Relaxed structures from a DFT study of interstitial N in GaAs (F-43m)

They can include metastable forms, forms that only their symmetry keeps from distorting, and reference structures, such as a clean host or a free molecule. Many lattices were held, and may come from another functional. Learned potentials proposed many of the starting structures, and made any amorphous part.

A supercell with the defect (108 As, 108 Ga and 1 N atoms, net moment 1 μB), relaxed in HSE06:
217
Lattice="0 0 -17.0037 17.0042 0 0 0 -17.0043 0" pbc="T T T"
Ga 8.514 -14.161 -17
Ga 14.128 -14.14 -17.002
Ga 11.336 -11.327 -17
Ga 2.833 -8.502 -17.001
Ga 8.508 -8.535 -16.994
Ga 14.175 -8.505 -17.001
Ga 5.74 -5.73 -16.986
Ga 11.313 -5.693 -16.996
Ga 14.099 -2.871 -16.967
Ga 8.516 -2.844 -16.993
Ga 5.712 -0.001 -17.002
Ga 3.08 -2.986 -16.852
As 1.357 -15.748 -15.746
As 7.103 -15.578 -15.577
As 12.739 -15.582 -15.581
As 4.226 -12.783 -15.602
As 15.591 -12.769 -15.595
As 9.923 -12.745 -15.581
As 1.416 -9.923 -15.588
As 7.069 -9.934 -15.582
As 12.766 -9.926 -15.581
As 4.256 -7.091 -15.583
As 9.911 -7.112 -15.573
As 15.589 -7.083 -15.583
As 7.113 -4.269 -15.569
As 12.701 -4.282 -15.556
As 1.416 -4.249 -15.589
As 9.921 -1.417 -15.58
As 15.488 -1.457 -15.534
As 4.365 -1.423 -15.512
Ga 0.019 -14.258 -14.257
Ga 8.514 -17.001 -14.159
Ga 5.658 -14.175 -14.174
Ga 11.334 -14.164 -14.163
Ga 2.828 -11.355 -14.177
Ga 8.496 -11.339 -14.166
Ga 14.185 -11.346 -14.168
Ga 0.003 -8.504 -14.169
Ga 5.661 -8.514 -14.16
Ga 11.345 -8.515 -14.162
Ga 2.836 -5.67 -14.168
Ga 14.165 -5.675 -14.163
Ga 16.998 -2.825 -14.17
Ga 2.813 -0.021 -14.219
Ga 8.513 -5.688 -14.15
Ga 5.742 -2.852 -14.107
Ga 11.313 -2.842 -14.145
Ga 14.128 0 -14.138
As 4.227 -15.602 -12.783
As 15.592 -15.596 -12.769
As 1.401 -12.799 -12.798
As 7.075 -12.756 -12.756
As 12.758 -12.753 -12.752
As 4.238 -9.932 -12.753
As 9.917 -9.923 -12.751
As 15.593 -9.922 -12.752
As 1.42 -7.087 -12.751
As 15.589 -4.255 -12.755
As 1.419 -1.42 -12.759
As 9.923 -15.581 -12.744
As 7.077 -7.095 -12.743
As 12.757 -7.095 -12.743
As 4.257 -4.255 -12.746
As 9.911 -4.264 -12.725
As 7.123 -1.412 -12.714
As 12.732 -1.426 -12.731
Ga 2.828 -14.178 -11.354
Ga 0.008 -11.356 -11.355
Ga 11.336 -17.001 -11.326
Ga 8.495 -14.167 -11.338
Ga 14.185 -14.169 -11.346
Ga 5.664 -11.338 -11.337
Ga 11.338 -11.338 -11.336
Ga 2.832 -8.507 -11.332
Ga 8.502 -8.507 -11.331
Ga 14.178 -8.509 -11.329
Ga 0.003 -5.669 -11.334
Ga 5.661 -5.678 -11.324
Ga 11.345 -5.676 -11.323
Ga 2.833 -2.837 -11.336
Ga 8.509 -2.843 -11.303
Ga 14.175 -2.837 -11.333
Ga 0 -0.003 -11.342
Ga 5.653 0 -11.347
As 1.416 -15.588 -9.923
As 7.069 -15.583 -9.933
As 12.766 -15.582 -9.926
As 4.239 -12.754 -9.931
As 9.917 -12.751 -9.923
As 15.593 -12.752 -9.922
As 1.411 -9.919 -9.919
As 7.08 -9.919 -9.919
As 12.753 -9.919 -9.919
As 4.238 -7.085 -9.907
As 9.917 -7.087 -9.915
As 15.593 -7.086 -9.916
As 1.416 -4.25 -9.915
As 7.069 -4.256 -9.904
As 12.766 -4.257 -9.912
As 4.246 -1.417 -9.919
As 9.93 -1.417 -9.918
As 15.591 -1.417 -9.919
Ga 2.834 -17.002 -8.501
Ga 8.509 -16.996 -8.533
Ga 14.174 -17.002 -8.504
Ga 0.003 -14.17 -8.504
Ga 5.661 -14.162 -8.512
Ga 11.345 -14.163 -8.514
Ga 2.832 -11.332 -8.506
Ga 8.502 -11.333 -8.505
Ga 14.178 -11.331 -8.508
Ga 0.008 -8.482 -8.482
Ga 5.664 -8.501 -8.501
Ga 11.338 -8.501 -8.5
Ga 2.828 -5.661 -8.483
Ga 8.496 -5.672 -8.499
Ga 14.185 -5.67 -8.492
Ga 0 -2.832 -8.495
Ga 5.652 -2.834 -8.49
Ga 11.337 -2.838 -8.51
As 4.256 -15.584 -7.09
As 9.912 -15.574 -7.112
As 15.589 -15.583 -7.084
As 1.419 -12.751 -7.087
As 7.077 -12.743 -7.095
As 12.757 -12.743 -7.095
As 4.239 -9.907 -7.085
As 9.917 -9.915 -7.087
As 15.593 -9.915 -7.086
As 7.075 -7.082 -7.082
As 12.758 -7.086 -7.086
As 9.923 -4.257 -7.093
As 4.227 -4.236 -7.056
As 15.591 -4.243 -7.07
As 1.419 -1.414 -7.079
As 7.121 -1.423 -7.122
As 12.732 -1.408 -7.106
As 1.401 -7.039 -7.039
Ga 5.74 -16.988 -5.727
Ga 11.314 -16.997 -5.692
Ga 2.835 -14.167 -5.671
Ga 8.514 -14.151 -5.687
Ga 14.164 -14.164 -5.674
Ga 0.002 -11.334 -5.668
Ga 5.661 -11.326 -5.676
Ga 11.345 -11.324 -5.675
Ga 2.828 -8.485 -5.661
Ga 8.495 -8.5 -5.671
Ga 14.185 -8.492 -5.669
Ga 5.658 -5.664 -5.664
Ga 11.334 -5.674 -5.673
Ga 8.514 -2.838 -5.677
Ga 14.129 -2.835 -5.698
Ga 16.998 -0.008 -5.669
Ga 0.019 -5.581 -5.58
Ga 2.812 -2.815 -5.619
As 1.415 -15.588 -4.251
As 7.113 -15.57 -4.269
As 12.703 -15.558 -4.281
As 15.589 -12.755 -4.256
As 4.256 -12.748 -4.255
As 9.913 -12.726 -4.264
As 7.069 -9.905 -4.255
As 12.766 -9.912 -4.257
As 9.923 -7.094 -4.257
As 7.103 -4.261 -4.26
As 12.739 -4.257 -4.256
As 4.361 -1.414 -4.323
As 9.921 -1.417 -4.259
As 15.492 -1.378 -4.305
As 1.416 -9.916 -4.25
As 4.228 -7.056 -4.237
As 15.591 -7.069 -4.242
As 1.358 -4.093 -4.092
Ga 3.077 -16.851 -2.987
Ga 14.103 -16.969 -2.87
Ga 5.741 -14.11 -2.85
Ga 8.516 -16.995 -2.844
Ga 16.998 -14.169 -2.826
Ga 11.314 -14.146 -2.841
Ga 2.834 -11.337 -2.837
Ga 8.51 -11.305 -2.842
Ga 14.174 -11.334 -2.836
Ga 0 -8.496 -2.831
Ga 5.653 -8.491 -2.833
Ga 11.336 -8.511 -2.837
Ga 8.514 -5.678 -2.837
Ga 14.129 -5.699 -2.834
Ga 2.813 -5.621 -2.815
Ga 5.713 -2.835 -2.833
Ga 11.332 -2.835 -2.835
Ga 16.737 -2.695 -2.694
As 15.49 -15.532 -1.457
As 9.92 -15.58 -1.417
As 4.363 -15.515 -1.422
As 1.419 -12.759 -1.42
As 7.122 -12.715 -1.411
As 12.732 -12.732 -1.426
As 4.246 -9.919 -1.417
As 9.93 -9.919 -1.417
As 15.59 -9.919 -1.417
As 1.418 -7.079 -1.414
As 7.122 -7.123 -1.422
As 12.732 -7.106 -1.408
As 4.363 -4.326 -1.412
As 9.921 -4.258 -1.417
As 15.489 -4.303 -1.379
N 0.36 -1.423 -1.413
As 2.145 -1.403 -1.403
As 7.117 -1.417 -1.417
As 12.742 -1.417 -1.417
Ga 16.731 -0.14 -0.139
Ga 2.812 -14.221 -0.021
Ga 0 -11.343 -0.002
Ga 5.651 -11.348 0
Ga 16.998 -5.667 -0.009
Ga 11.332 0.001 0.001
